Relaxed structures: YGaO3/PbTiO3 on CaTiO3(001)

Each layer is strained to the substrate's lattice, and an alloy is one ordered cell. In a superlattice, the layers' middles were held while the interfaces relaxed.

Bulk YGaO3, strained in its (001) plane, started from a⁻a⁻c⁺ tilts (YGaO3), relaxed in r2SCAN:
{"group": "Pnma", "cell": {"a": 5.401, "b": 7.544, "c": 5.401}, "sites": [["Ga", "4a", 0, 0, 0], ["O", "4c", 0.0335, 0.25, 0.1052], ["O", "8d", 0.1998, 0.0542, 0.6991], ["Y", "4c", 0.058, 0.75, 0.4868]]}

Bulk YGaO3, strained in its (001) plane, started from a⁻a⁻c⁻ tilts (YGaO3), relaxed in r2SCAN:
{"group": "C2/c", "cell": {"a": 9.349, "b": 5.401, "c": 5.401, "beta": 125.26}, "sites": [["Ga", "4d", 0.25, 0.25, 0.5], ["O", "4e", 0, 0.1404, 0.25], ["O", "8f", 0.1884, 0.4996, 0.1879], ["Y", "4e", 0, 0.2714, 0.75]]}

A superlattice of the two layers (13 Ga, 72 O, 11 Pb, 11 Ti and 13 Y atoms), relaxed in r2SCAN:
120
Lattice="5.401 0 0 0 5.401 0 0 -0.0033 46.8117" pbc="T T T"
Ti 5.328 0.058 0.043
Ga 2.729 2.77 0.009
O 3.787 1.085 0.158
O 4.365 3.783 0.156
O 2.549 2.681 2.04
O 0.165 5.393 2.004
Pb 2.673 0.045 2.068
Pb 5.382 2.756 2.06
O 4.167 1.432 4.009
Ti 2.671 2.736 4.015
O 3.946 4.134 4.001
Ti 0.004 0.037 4.091
O 1.503 1.171 4.117
O 1.204 3.884 4.122
Pb 2.703 0.034 6.088
O 2.737 2.675 6.097
Pb 5.376 2.731 6.089
O 5.369 5.383 6.083
O 3.878 1.176 8.11
O 1.177 1.522 8.105
Ti 2.7 2.699 8.107
O 4.224 3.876 8.11
O 1.523 4.223 8.105
Ti 0 5.4 8.107
Pb 0.001 2.699 10.134
O 2.696 2.699 10.134
O 0.004 5.399 10.134
Pb 2.7 5.399 10.134
O 1.523 1.175 12.163
O 4.224 1.522 12.158
Ti 2.7 2.699 12.161
O 1.177 3.876 12.163
O 3.878 4.222 12.158
Ti 0 5.399 12.161
O 2.705 2.698 14.187
Pb 5.4 2.698 14.187
Pb 2.701 5.399 14.187
O 5.397 5.399 14.187
Ti 0.017 0.021 16.213
O 3.864 1.176 16.23
O 1.166 1.508 16.201
Ti 2.714 2.72 16.213
O 4.188 3.888 16.23
O 1.485 4.199 16.185
O 2.6 2.684 18.245
Pb 0.042 2.754 18.211
Pb 2.724 0.062 18.251
O 0.023 5.362 18.25
O 4.221 1.537 20.108
Ti 5.393 0.032 20.283
Ti 2.72 2.756 20.283
O 1.105 3.831 20.318
O 3.718 4.317 20.312
O 1.559 1.066 20.482
O 5.053 0.014 22.23
O 2.913 2.523 22.206
Y 2.787 0.207 22.309
Pb 0.019 2.737 22.32
O 1.746 4.36 23.831
O 1.156 1.549 23.972
Ga 2.695 2.677 24.207
Ga 0.091 5.333 24.197
O 3.83 1.07 24.483
O 4.339 3.783 24.567
Y 2.797 5.094 26.039
O 0.569 0.127 26.1
Y 5.369 2.356 26.07
O 2.171 2.886 26.09
O 3.797 1.077 27.518
O 4.347 3.764 27.546
Ga 2.725 2.702 27.962
Ga 0.01 5.382 27.963
O 1.089 1.612 28.357
O 1.639 4.309 28.384
Y 2.631 0.308 29.842
O 3.281 2.508 29.841
Y 0.083 3.007 29.832
O 4.834 5.215 29.84
O 1.075 1.618 31.315
O 1.625 4.319 31.315
Ga 2.7 2.697 31.724
Ga 0 5.398 31.724
O 3.776 1.076 32.133
O 4.326 3.776 32.133
O 0.568 0.178 33.61
Y 5.33 2.384 33.61
O 2.132 2.878 33.61
Y 2.772 5.085 33.61
O 3.776 1.076 35.087
O 4.326 3.776 35.087
Ga 2.7 2.697 35.496
Ga 0 5.398 35.496
O 1.075 1.618 35.905
O 1.625 4.319 35.905
Y 2.629 0.31 37.382
O 3.269 2.516 37.382
Y 0.071 3.01 37.382
O 4.833 5.217 37.382
O 1.077 1.62 38.856
O 1.626 4.319 38.856
Ga 0.003 0 39.262
Ga 2.701 2.699 39.264
O 3.779 1.08 39.675
O 4.326 3.781 39.676
O 0.578 0.183 41.142
Y 5.328 2.387 41.149
O 2.132 2.882 41.149
Y 2.78 5.087 41.15
O 3.781 1.075 42.624
O 4.336 3.78 42.629
Ga 0.018 -0.002 43.015
Ga 2.694 2.7 43.029
O 1.079 1.616 43.448
O 1.626 4.323 43.446
Y 2.642 0.315 44.926
O 3.235 2.545 44.887
Y 0.06 3.008 44.926
O 4.891 5.257 44.901
O 1.137 1.552 46.445
O 1.571 4.278 46.44
